Relaxed structures from a DFT study of these cases:
- an O vacancy with added N near the interface of amorphous Al2O3 on amorphous In3GaZn2O8
- an O vacancy near the interface of amorphous Al2O3 on amorphous In3GaZn2O8

They can include metastable forms and reference structures, such as a clean host or a free molecule. Learned potentials proposed many of the starting structures, and made any amorphous part.

A periodic cell (Al52Ga10In30NO157Zn20, charge +2, net moment 1 μB), relaxed in r2SCAN:
270
Lattice="11 0 0 0 11 0 0 0 26.1985" pbc="T T T"
O 0.408 10.162 0.196
O 7.603 9.453 0.285
In 8.374 3.528 0.393
In 2.602 3.801 0.551
Zn 6.897 0.191 0.735
Zn 3.608 0.46 0.726
O 5.657 7.155 0.651
Ga 5.819 5.273 1.032
O 6.089 3.206 1.129
In 3.572 7.513 1.103
In 9.457 9.182 1.149
O 9.262 5.223 1.173
O 1.41 7.817 1.167
In 0.158 6.093 1.309
O 3.935 5.237 1.429
Zn 0.079 2.528 1.562
O 3.374 9.773 1.665
O 3.425 2.11 1.908
O 9.228 2.314 1.867
Zn 1.456 9.839 1.891
O 1.118 4.069 2.161
O 5.958 0.063 2.458
O 0.928 0.926 2.523
O 9.442 7.584 2.58
In 5.582 2.076 2.726
O 9.014 10.541 2.703
O 6.554 5.54 2.795
Zn 8.518 5.771 2.91
O 4.157 7.452 3.151
Zn 4.175 4.819 3.319
Ga 2.438 1.655 3.434
Ga 10.525 0.165 3.517
O 0.813 6.601 3.499
In 4.333 9.623 3.529
Zn 9.016 2.62 3.744
O 0.502 9.539 3.662
Ga 10.553 7.883 3.983
O 7.316 1.857 4.12
O 9.614 4.431 4.149
O 4.87 3.289 4.179
In 0.808 4.595 4.184
In 7.356 10.681 4.224
O 3.364 0.326 4.331
In 6.095 6.978 4.329
Zn 2.6 7.089 4.3
O 6.11 9.025 4.365
O 2.921 5.24 4.681
O 1.748 2.732 4.75
O 10.222 1.25 4.952
O 8.063 6.673 5.128
O 3.013 8.697 5.313
Zn 1.286 9.474 5.506
In 6.044 2.484 5.735
O 8.667 9.849 5.661
O 10.726 8.011 5.801
O 6.102 0.393 6.013
Zn 4.011 0.398 6.149
In 8.925 4.922 6.052
Zn 0.66 1.975 6.173
O 5.109 6.605 6.168
O 0.774 4.95 6.294
In 2.76 4.073 6.421
O 4.085 2.332 6.6
O 7.118 3.986 6.621
In 8.611 8.055 6.762
In 9.592 0.149 6.925
O 0.701 10.656 6.936
O 9.95 3.126 6.98
Zn 0.405 6.627 7.069
In 4.04 8.108 7.137
Zn 5.807 5.286 7.343
N 9.094 2.179 7.414
O 9.418 6.221 7.619
O 1.653 2.619 7.726
O 4.181 10.184 7.655
O 1.851 7.752 7.83
O 6.86 8.474 7.87
In 6.363 10.642 7.994
O 4.021 4.627 8.132
Ga 0.89 9.35 8.26
O 10.187 8.778 8.618
O 8.348 10.871 8.58
In 3.821 2.47 8.675
O 5.911 1.695 8.757
In 7.602 2.936 8.82
O 6.717 4.914 9.087
In 0.249 3.123 9.207
Zn 8.602 5.626 9.309
O 4.322 7.901 9.255
O 10.792 1.153 9.821
O 9.369 3.889 9.798
Zn 2.23 7.409 9.8
In 6.484 8.11 9.908
O 1.735 9.582 9.871
In 3.862 9.999 9.878
O 3.235 0.995 9.969
In 4.731 5.172 10.129
O 5.974 10.175 10.159
Ga 10.124 8.023 10.315
O 1.829 3.738 10.373
O 8.439 7.223 10.409
In 9.1 0.153 10.462
Zn 1.411 0.443 10.516
O 0.472 6.831 10.606
O 4.558 3.174 10.668
Zn 5.822 1.541 10.822
O 7.819 1.778 10.827
O 3.144 6.286 11.105
O 5.934 6.492 11.213
O 9.861 9.499 11.505
Ga 2.952 2.724 11.584
In 1.381 5.291 11.875
In 9.013 3.058 11.954
O 3.685 9.512 12.01
O 1.919 1.295 12.185
Zn 7.767 6.481 12.176
In 4.444 7.468 12.348
O 10.776 3.949 12.404
O 5.226 1.227 12.644
O 7.813 4.624 12.608
O 6.21 8.586 12.687
Zn 5.447 10.345 12.805
O 2.861 4.043 12.857
O 9.9 1.309 13.121
Ga 9.893 8.963 13.302
Ga 0.716 1.412 13.53
O 8.657 7.595 13.506
In 2.394 9.457 13.631
O 0.583 8.357 13.709
O 0.862 5.642 14.012
O 3.328 7.52 14.019
Al 10.89 4.215 14.136
Ga 5.844 2.043 14.155
O 7.679 2.428 14.332
O 5.622 3.886 14.254
Al 7.441 4.253 14.294
Zn 3.789 4.472 14.393
O 1.256 10.964 14.533
In 7.09 8.541 14.594
O 6.324 10.505 14.65
O 0.825 2.834 14.685
O 9.389 9.945 14.811
Al 0.709 7.081 14.939
O 9.361 4.518 14.961
In 9.078 1.081 15.169
O 7.218 5.731 15.357
O 3.015 9.41 15.694
O 10.162 7.262 15.84
O 5.215 1.599 15.896
O 4.005 5.785 15.906
Al 8.924 5.976 15.929
Al 3.59 7.657 15.861
O 5.576 7.712 15.94
O 2.958 3.534 16.238
O 1.87 6.897 16.219
Al 1.769 10.545 16.239
Al 6.101 0.092 16.279
Al 9.735 8.971 16.304
Al 1.164 2.642 16.448
Al 5.719 5.886 16.408
O 8.042 8.504 16.613
O 10.318 2.076 16.652
Al 2.325 5.203 16.68
O 7.784 0.432 16.77
O 1.999 1.158 16.861
Al 4.504 2.894 16.928
O 0.254 9.733 16.928
O 0.598 4.312 17.009
O 5.698 4.205 17.225
Al 9.739 3.584 17.422
O 5.462 9.879 17.388
O 8.856 5.168 17.501
Al 6.504 8.31 17.488
O 8.002 2.901 17.84
O 3.82 7.787 17.847
O 6.592 6.442 17.967
Al 7.236 4.48 18.111
O 2.562 10.285 18.211
Al 7.892 1.24 18.339
O 4.172 2.042 18.421
O 2.513 5.321 18.428
Al 4.059 9.437 18.35
Al 2.509 1.153 18.692
Al 0.809 9.638 18.665
O 1.393 2.591 18.81
Al 2.684 6.982 18.93
Al 1.094 4.388 19.093
O 6.449 0.627 19.179
O 10.159 3.516 19.216
O 1.304 8.019 19.157
O 6.811 8.594 19.241
O 10.133 9.116 19.281
O 9.304 0.907 19.366
O 0.023 5.763 19.493
O 0.76 0.225 19.566
Al 10.861 1.875 19.553
Al 7.204 6.864 19.68
Al 5.039 1.578 19.934
O 7.484 4.778 19.869
Al 10.653 7.466 19.924
Al 9.409 5.073 20.009
O 8.909 6.847 20.047
O 4.52 9.407 20.142
Al 6.372 10.036 20.299
Al 9.47 10.381 20.272
O 3.335 0.913 20.393
O 3.434 6.821 20.516
O 5.886 2.884 20.919
O 1.869 4.327 20.866
O 5.928 6.448 20.864
O 7.964 10.243 21.091
O 0.43 1.93 21.287
Al 6.115 4.696 21.285
Al 4.815 7.814 21.273
O 5.549 0.41 21.41
Al 0.943 0.214 21.453
Al 3.779 10.519 21.489
Al 2.956 5.528 21.605
O 0.151 7.464 21.637
O 2.071 9.855 21.566
O 9.763 4.715 21.722
O 10.404 10.432 21.753
O 6.16 8.819 21.972
Al 1.411 3.114 22.059
Al 6.454 1.752 22.229
O 4.375 4.621 22.19
Al 1.71 8.175 22.395
Al 0.154 5.795 22.544
O 3.639 8.298 22.583
O 8.147 2.192 22.686
Al 7.581 9.531 22.656
O 7.164 4.82 22.801
O 1.931 6.34 22.776
Al 8.725 3.925 22.914
O 2.803 2.431 22.971
O 0.691 4.08 23.276
O 3.962 10.92 23.326
Al 10.481 10.014 23.445
O 1.007 0.443 23.457
Al 4.163 3.437 23.492
O 9.013 8.893 23.494
O 7.059 0.011 23.639
O 5.611 2.407 23.667
Al 2.643 0.907 23.877
O 0.758 8.816 23.888
O 10.163 5.996 23.992
O 5.05 6.443 24.118
Al 8.377 1.251 24.22
Al 6.594 5.748 24.221
Al 4.164 7.9 24.201
Al 5.399 10.775 24.349
Al 9.338 7.413 24.486
O 9.813 0.307 24.576
O 9.28 3.572 24.581
O 7.624 7.085 24.837
O 5.413 9.08 24.835
Al 10.997 4.101 24.867
Al 0.491 0.742 25.338
O 4.065 3.437 25.276
O 2.858 8.078 25.355
O 2.322 0.843 25.569
Al 5.751 2.641 25.564
O 6.629 4.588 25.561
Al 1.066 8.478 25.643
O 7.508 1.78 25.671
O 5.22 0.785 25.814
O 0.329 2.48 25.801
Al 6.601 8.184 25.811
O 1.091 5.059 25.899
O 10.281 7.838 25.93

A periodic cell (Al52Ga10In30NO157Zn20, charge +2, net moment 1 μB), relaxed in r2SCAN:
270
Lattice="11 0 0 0 11 0 0 0 26.1985" pbc="T T T"
O 0.405 10.141 0.168
O 7.552 9.423 0.251
In 8.348 3.523 0.374
In 2.56 3.724 0.523
O 5.609 7.12 0.632
Zn 6.907 0.18 0.731
Zn 3.606 0.425 0.716
Ga 5.77 5.231 1.014
O 6.043 3.183 1.103
In 3.528 7.469 1.077
In 9.409 9.132 1.095
O 9.266 5.196 1.167
O 1.372 7.786 1.173
O 3.877 5.196 1.404
In 0.163 6.037 1.356
Zn 0.046 2.538 1.552
O 3.336 9.743 1.647
O 9.199 2.299 1.84
O 3.376 2.08 1.906
Zn 1.421 9.823 1.866
O 1.126 4.016 2.226
O 5.899 0.066 2.42
O 0.891 0.905 2.484
O 9.393 7.566 2.556
O 8.92 10.54 2.562
In 5.51 2.079 2.704
O 6.536 5.514 2.737
Zn 8.487 5.748 2.897
O 4.081 7.41 3.126
Zn 3.993 4.757 3.279
Ga 10.427 0.157 3.385
Ga 2.378 1.628 3.43
O 0.753 6.532 3.525
In 4.266 9.595 3.512
O 0.424 9.538 3.618
Zn 8.96 2.63 3.711
Ga 10.528 7.866 3.927
O 7.237 1.893 4.067
O 9.569 4.429 4.136
In 7.282 10.698 4.132
O 4.799 3.304 4.152
In 6 6.95 4.219
O 3.356 0.324 4.323
In 0.727 4.498 4.27
Zn 2.547 7.032 4.293
O 6.065 9.011 4.31
O 2.809 5.177 4.707
O 10.065 1.234 4.799
O 1.685 2.611 4.829
O 7.956 6.57 5.04
O 2.921 8.688 5.247
Zn 1.194 9.418 5.478
O 8.658 9.828 5.481
In 6.012 2.548 5.7
O 10.664 8.005 5.761
O 6.142 0.435 5.994
O 4.96 6.675 6.039
Zn 4.069 0.418 6.118
In 8.829 4.853 6.063
Zn 1.126 1.657 6.392
O 0.71 4.868 6.4
In 2.74 4.091 6.502
In 8.52 8.002 6.515
In 9.588 0.238 6.609
O 4.102 2.334 6.608
O 6.952 4.036 6.727
O 0.695 10.702 6.878
N 9.216 2.912 7.017
Zn 0.345 6.607 7.055
In 3.925 8.152 7.074
O 10.361 2.254 7.287
Zn 5.701 5.418 7.251
O 9.377 6.281 7.551
O 4.194 10.196 7.614
O 6.981 8.588 7.733
O 1.693 7.853 7.802
O 1.867 2.617 7.907
In 6.397 10.626 7.947
O 4.017 4.662 8.133
O 8.406 0.404 8.293
Ga 0.851 9.473 8.329
In 3.928 2.498 8.714
In 7.873 2.54 8.689
O 5.981 1.708 8.815
O 6.572 5.734 8.94
O 10.12 9.181 8.897
O 4.282 7.851 9.147
Zn 8.552 5.561 9.225
In 0.328 3.066 9.301
O 9.328 3.814 9.676
In 6.522 7.837 9.668
Zn 2.235 7.497 9.792
O 1.855 9.636 9.849
In 4.01 9.975 9.882
O 3.433 0.985 10.035
O 10.927 1.134 10.002
O 6.133 9.956 10.007
In 4.701 5.313 10.101
In 9.248 10.959 10.22
O 1.884 3.796 10.421
O 8.496 7.14 10.411
Ga 10.117 8.009 10.392
O 0.496 6.852 10.548
Zn 1.608 0.457 10.615
O 4.636 3.291 10.671
O 7.962 1.597 10.791
Zn 5.923 1.692 10.869
O 3.141 6.393 11.119
O 5.935 6.496 11.343
Ga 3.047 2.825 11.63
O 9.849 9.47 11.574
In 1.403 5.352 11.877
In 9.039 2.924 11.995
O 3.722 9.548 12.018
Zn 7.784 6.449 12.189
O 2.051 1.381 12.252
O 10.781 3.943 12.344
In 4.492 7.511 12.409
O 5.306 1.269 12.639
O 7.849 4.552 12.574
O 6.214 8.647 12.79
Zn 5.491 10.392 12.836
O 2.916 4.153 12.875
O 9.98 1.338 13.228
Ga 9.889 8.946 13.348
O 8.665 7.558 13.544
Ga 0.796 1.454 13.56
O 0.601 8.389 13.74
In 2.424 9.471 13.651
O 0.814 5.683 13.961
O 3.322 7.534 14.043
Al 10.886 4.226 14.079
Ga 5.894 2.017 14.206
O 7.723 2.415 14.34
O 5.658 3.862 14.275
Al 7.471 4.243 14.278
Zn 3.852 4.502 14.417
In 7.126 8.591 14.634
O 1.311 10.993 14.552
O 0.875 2.904 14.687
O 6.363 10.584 14.687
O 9.384 9.932 14.848
O 9.376 4.526 14.935
Al 0.722 7.091 14.943
In 9.112 1.075 15.205
O 7.23 5.722 15.35
O 3.038 9.42 15.723
O 5.236 1.614 15.942
O 4.032 5.8 15.927
Al 8.939 5.979 15.906
O 10.181 7.267 15.86
Al 3.606 7.666 15.879
O 5.596 7.725 15.96
O 1.883 6.885 16.219
Al 6.128 0.114 16.33
O 2.981 3.549 16.256
Al 9.752 8.969 16.341
Al 1.795 10.562 16.263
Al 1.184 2.668 16.445
Al 5.748 5.897 16.412
O 8.057 8.512 16.648
O 10.35 2.096 16.657
Al 2.351 5.209 16.701
O 7.817 0.433 16.811
O 2.009 1.182 16.878
O 0.271 9.748 16.941
Al 4.52 2.913 16.952
O 0.623 4.319 17.051
O 5.714 4.219 17.241
Al 9.759 3.593 17.434
O 5.475 9.885 17.41
O 8.871 5.171 17.484
Al 6.514 8.313 17.506
O 8.02 2.907 17.849
O 3.821 7.794 17.859
O 6.614 6.447 17.976
Al 7.258 4.49 18.11
O 2.567 10.302 18.222
Al 7.904 1.255 18.368
O 4.176 2.062 18.441
O 2.53 5.327 18.448
Al 4.061 9.446 18.354
Al 2.516 1.171 18.706
Al 0.817 9.649 18.678
O 1.403 2.596 18.854
Al 2.688 6.99 18.942
Al 1.097 4.395 19.091
O 6.451 0.634 19.186
O 10.164 3.521 19.229
O 1.309 8.028 19.167
O 6.813 8.592 19.258
O 10.133 9.118 19.281
O 9.308 0.918 19.394
O 0.023 5.77 19.491
O 0.756 0.227 19.585
Al 10.867 1.882 19.574
Al 7.21 6.863 19.69
Al 5.04 1.579 19.942
O 7.496 4.78 19.871
Al 10.655 7.469 19.926
Al 9.418 5.075 20.02
O 8.913 6.849 20.066
O 4.519 9.408 20.147
Al 6.371 10.037 20.304
Al 9.472 10.382 20.279
O 3.341 0.912 20.401
O 3.435 6.824 20.526
O 5.894 2.882 20.918
O 1.853 4.341 20.881
O 5.929 6.443 20.866
O 7.964 10.24 21.095
O 0.417 1.928 21.311
Al 6.117 4.691 21.276
Al 4.817 7.814 21.274
O 5.551 0.405 21.415
Al 0.934 0.213 21.47
Al 3.772 10.514 21.491
Al 2.957 5.529 21.61
O 0.155 7.452 21.639
O 2.065 9.855 21.567
O 9.769 4.706 21.732
O 10.399 10.42 21.763
O 6.157 8.813 21.978
Al 1.407 3.115 22.063
Al 6.452 1.748 22.226
O 4.375 4.611 22.179
Al 1.708 8.174 22.393
Al 0.167 5.784 22.545
O 3.633 8.301 22.579
O 8.145 2.172 22.686
Al 7.58 9.519 22.654
O 7.163 4.804 22.792
O 1.94 6.342 22.788
Al 8.721 3.905 22.907
O 2.8 2.421 22.959
O 0.704 4.08 23.291
O 3.954 10.915 23.325
O 1.005 0.434 23.467
Al 4.158 3.427 23.478
O 9.007 8.87 23.488
Al 10.472 9.995 23.451
O 7.054 10.985 23.648
O 5.607 2.4 23.658
Al 2.642 0.907 23.879
O 0.752 8.803 23.881
O 10.176 5.975 24.002
O 5.035 6.422 24.106
Al 8.364 1.226 24.218
Al 6.578 5.723 24.208
Al 4.133 7.871 24.193
Al 5.389 10.745 24.344
Al 9.32 7.385 24.472
O 9.805 0.293 24.577
O 9.27 3.566 24.576
O 7.606 7.059 24.825
O 5.372 9.053 24.829
Al 10.975 4.123 24.865
Al 0.487 0.735 25.333
O 4.048 3.417 25.261
O 2.822 8.036 25.345
Al 5.731 2.612 25.548
O 6.612 4.568 25.548
O 2.319 0.859 25.573
Al 1.037 8.449 25.635
O 7.494 1.764 25.664
O 5.207 0.763 25.801
O 0.329 2.481 25.798
Al 6.557 8.147 25.793
O 1.077 5.036 25.931
O 10.261 7.82 25.906

A periodic cell (Al52Ga10In30NO157Zn20, net moment 1 μB), relaxed in r2SCAN:
270
Lattice="11 0 0 0 11 0 0 0 26.1985" pbc="T T T"
O 7.552 9.468 0.236
O 0.341 10.061 0.205
In 8.251 3.509 0.418
In 2.572 3.751 0.642
O 5.556 7.162 0.631
Zn 6.945 0.228 0.797
Zn 3.606 0.334 0.77
O 9.223 5.184 1.02
O 5.997 3.188 1.147
Ga 5.749 5.273 1.052
In 3.476 7.449 1.108
In 9.403 9.096 1.079
O 1.322 7.726 1.153
O 3.873 5.215 1.424
In 0.093 6.026 1.413
Zn 0.066 2.424 1.622
O 9.201 2.245 1.741
O 3.282 9.669 1.735
O 3.307 2.032 1.903
Zn 1.349 9.704 1.956
O 1.057 3.987 2.255
O 5.858 0.088 2.416
O 9.451 7.489 2.419
O 0.882 0.793 2.55
O 8.865 10.514 2.56
Zn 8.474 5.716 2.744
In 5.36 2.099 2.777
O 6.535 5.626 2.769
O 3.942 7.265 3.171
Zn 4.163 5.159 3.428
Ga 10.346 0.088 3.481
Ga 2.358 1.545 3.465
Zn 8.906 2.715 3.58
O 0.591 6.523 3.613
O 0.26 9.438 3.63
In 4.278 9.446 3.576
O 7.191 1.933 3.932
O 9.48 4.502 4.023
Ga 10.203 7.731 4.127
In 7.264 10.677 4.131
O 4.745 3.481 4.183
O 6.147 8.91 4.224
O 3.548 0.364 4.276
In 0.678 4.457 4.298
Zn 2.333 7.116 4.307
O 10.086 1.456 4.631
In 6.423 6.872 4.593
O 2.705 5.276 4.812
O 1.769 2.588 4.87
O 8.547 7.092 5.021
O 2.932 8.729 5.237
Zn 1.17 9.51 5.394
In 6.321 2.851 5.62
O 8.813 10.115 5.561
O 6.836 4.961 5.712
O 10.842 8.105 5.901
Zn 4.3 0.517 6.05
O 6.338 0.493 5.987
In 9.018 4.956 6.094
In 3.079 3.901 6.246
O 0.219 4.871 6.307
O 5.134 6.905 6.266
In 9.088 0.99 6.452
Zn 1.054 1.633 6.459
O 4.491 2.394 6.613
N 8.237 3.022 6.773
In 8.873 8.383 6.859
O 1.046 10.707 6.867
Zn 0.416 6.592 7.071
In 3.892 8.258 7.127
Zn 5.834 5.456 7.328
O 10.485 2.149 7.438
O 4.279 10.306 7.61
O 2.064 2.765 7.743
O 9.395 6.416 7.67
O 1.791 7.795 7.869
O 7.132 8.706 7.964
In 6.42 10.744 8.007
O 4.122 4.702 8.088
Ga 0.911 9.491 8.222
O 8.364 0.486 8.38
In 3.979 2.526 8.702
O 10.165 9.131 8.79
O 5.939 1.7 8.92
In 7.771 2.789 8.85
O 6.785 4.861 8.951
In 0.348 3.045 9.107
O 4.364 8.023 9.238
Zn 8.624 5.597 9.253
O 9.436 3.87 9.765
Zn 2.269 7.513 9.82
O 1.809 9.654 9.837
In 6.55 8.14 9.899
In 3.95 10.102 9.873
O 3.266 1.071 10.017
In 4.802 5.206 10.062
In 9.245 0.062 10.189
O 6.075 10.187 10.186
O 10.863 1.307 10.277
Ga 10.147 8.042 10.34
O 1.824 3.746 10.386
O 8.49 7.199 10.415
O 0.523 6.902 10.623
Zn 1.496 0.438 10.657
O 4.617 3.248 10.718
Zn 5.944 1.636 10.917
O 7.95 1.678 10.863
O 3.19 6.317 11.061
O 5.999 6.497 11.174
O 9.85 9.51 11.521
Ga 2.987 2.757 11.565
In 1.416 5.311 11.85
In 9.202 2.973 11.869
O 3.723 9.536 12.006
Zn 7.852 6.397 12.151
O 2.076 1.304 12.311
In 4.477 7.48 12.308
O 10.841 3.991 12.439
O 7.939 4.543 12.615
O 5.305 1.231 12.682
O 6.235 8.575 12.693
O 2.892 4.087 12.848
Zn 5.515 10.349 12.786
O 9.997 1.387 13.276
Ga 9.911 8.962 13.3
O 8.692 7.565 13.503
Ga 0.814 1.444 13.596
In 2.446 9.476 13.642
O 0.614 8.384 13.729
O 0.898 5.667 14.024
O 3.381 7.537 14.008
Ga 5.883 2.044 14.202
O 5.666 3.891 14.249
Al 10.949 4.224 14.165
Al 7.507 4.215 14.293
Zn 3.832 4.482 14.373
O 7.694 2.413 14.458
In 7.125 8.522 14.585
O 1.303 10.959 14.574
O 0.919 2.877 14.739
O 6.345 10.474 14.671
O 9.396 9.922 14.822
Al 0.742 7.098 14.948
O 9.435 4.49 15.05
In 9.134 1.075 15.206
O 7.266 5.704 15.359
O 3.056 9.399 15.718
O 5.235 1.579 15.93
O 4.034 5.777 15.898
O 10.199 7.26 15.86
Al 3.627 7.647 15.852
O 5.606 7.692 15.938
Al 8.957 5.979 15.956
O 1.908 6.901 16.225
Al 6.135 0.072 16.293
O 2.995 3.534 16.281
Al 9.755 8.964 16.313
Al 1.81 10.535 16.267
Al 5.751 5.864 16.391
Al 1.216 2.648 16.499
O 8.068 8.466 16.626
O 10.377 2.064 16.689
Al 2.361 5.205 16.689
O 7.821 0.4 16.791
O 2.05 1.152 16.881
O 0.275 9.732 16.938
Al 4.527 2.878 16.953
O 0.633 4.327 17.029
O 5.718 4.193 17.222
Al 9.763 3.594 17.377
O 5.483 9.858 17.394
O 8.875 5.18 17.539
Al 6.521 8.287 17.489
O 8.024 2.899 17.815
O 3.841 7.766 17.863
O 6.598 6.424 17.965
Al 7.248 4.471 18.112
O 2.577 10.273 18.222
Al 7.903 1.244 18.34
Al 4.072 9.42 18.346
O 2.532 5.318 18.444
O 4.192 2.05 18.455
Al 2.53 1.152 18.713
Al 0.819 9.64 18.676
O 1.415 2.594 18.806
Al 2.689 6.979 18.945
Al 1.087 4.392 19.078
O 6.453 0.632 19.163
O 10.181 3.514 19.175
O 1.309 8.021 19.164
O 6.803 8.573 19.245
O 10.132 9.118 19.275
O 9.31 0.909 19.368
O 0.021 5.779 19.444
Al 10.868 1.876 19.536
O 0.768 0.229 19.562
Al 7.189 6.841 19.69
O 7.476 4.769 19.867
Al 9.412 5.063 19.945
Al 10.641 7.463 19.909
Al 5.059 1.581 19.968
O 8.9 6.836 20.034
O 4.508 9.395 20.14
Al 6.357 10.03 20.286
Al 9.457 10.38 20.266
O 3.328 0.919 20.406
O 3.404 6.812 20.547
O 1.815 4.338 20.898
O 5.906 6.428 20.87
O 5.895 2.869 20.966
O 7.948 10.242 21.071
O 0.416 1.927 21.277
Al 6.115 4.672 21.315
Al 4.799 7.802 21.294
O 5.546 0.403 21.385
Al 0.931 0.214 21.466
O 2.058 9.848 21.548
Al 3.772 10.52 21.48
O 9.814 4.658 21.626
Al 2.919 5.524 21.641
O 0.124 7.455 21.625
O 10.388 10.427 21.743
O 6.138 8.82 21.971
Al 1.352 3.119 22.087
O 4.338 4.603 22.204
Al 6.488 1.71 22.301
Al 1.676 8.175 22.39
Al 0.084 5.775 22.52
O 3.597 8.283 22.589
O 8.151 2.304 22.688
Al 7.529 9.595 22.658
O 7.158 4.871 22.826
O 1.859 6.322 22.805
O 2.743 2.433 23.006
Al 8.798 4.11 22.975
O 0.613 4.062 23.332
O 3.959 10.93 23.295
O 0.996 0.435 23.435
Al 10.421 10.008 23.436
Al 4.122 3.423 23.512
O 8.948 8.909 23.475
O 7.004 0.098 23.57
O 5.569 2.41 23.685
O 9.786 5.895 23.766
Al 2.63 0.877 23.882
O 0.718 8.818 23.863
O 4.965 6.429 24.101
Al 6.517 5.761 24.238
Al 4.106 7.902 24.216
Al 8.525 1.512 24.26
Al 5.387 10.799 24.349
Al 9.209 7.385 24.42
O 9.81 0.326 24.573
O 9.319 3.364 24.602
O 7.515 7.116 24.843
O 5.348 9.096 24.822
Al 0.049 3.85 24.965
O 3.99 3.396 25.297
Al 0.513 0.605 25.365
O 2.784 8.04 25.352
O 2.332 0.622 25.559
Al 5.672 2.592 25.588
O 6.573 4.602 25.576
Al 0.992 8.405 25.624
O 7.448 1.782 25.659
O 5.171 0.767 25.827
O 10.234 7.762 25.8
Al 6.514 8.211 25.83
O 0.435 2.33 25.858
O 1.002 4.955 25.962
